Relaxed crystal structures

AgCu2AsTe4 (I-42m), relaxed in r2SCANh:
{"group": "I-42m", "cell": {"a": 6.17, "c": 11.725}, "sites": [["Ag", "2a", 0, 0, 0], ["Cu", "4d", 0, 0.5, 0.25], ["As", "2b", 0, 0, 0.5], ["Te", "8i", 0.2393, 0.2393, 0.3632]]}
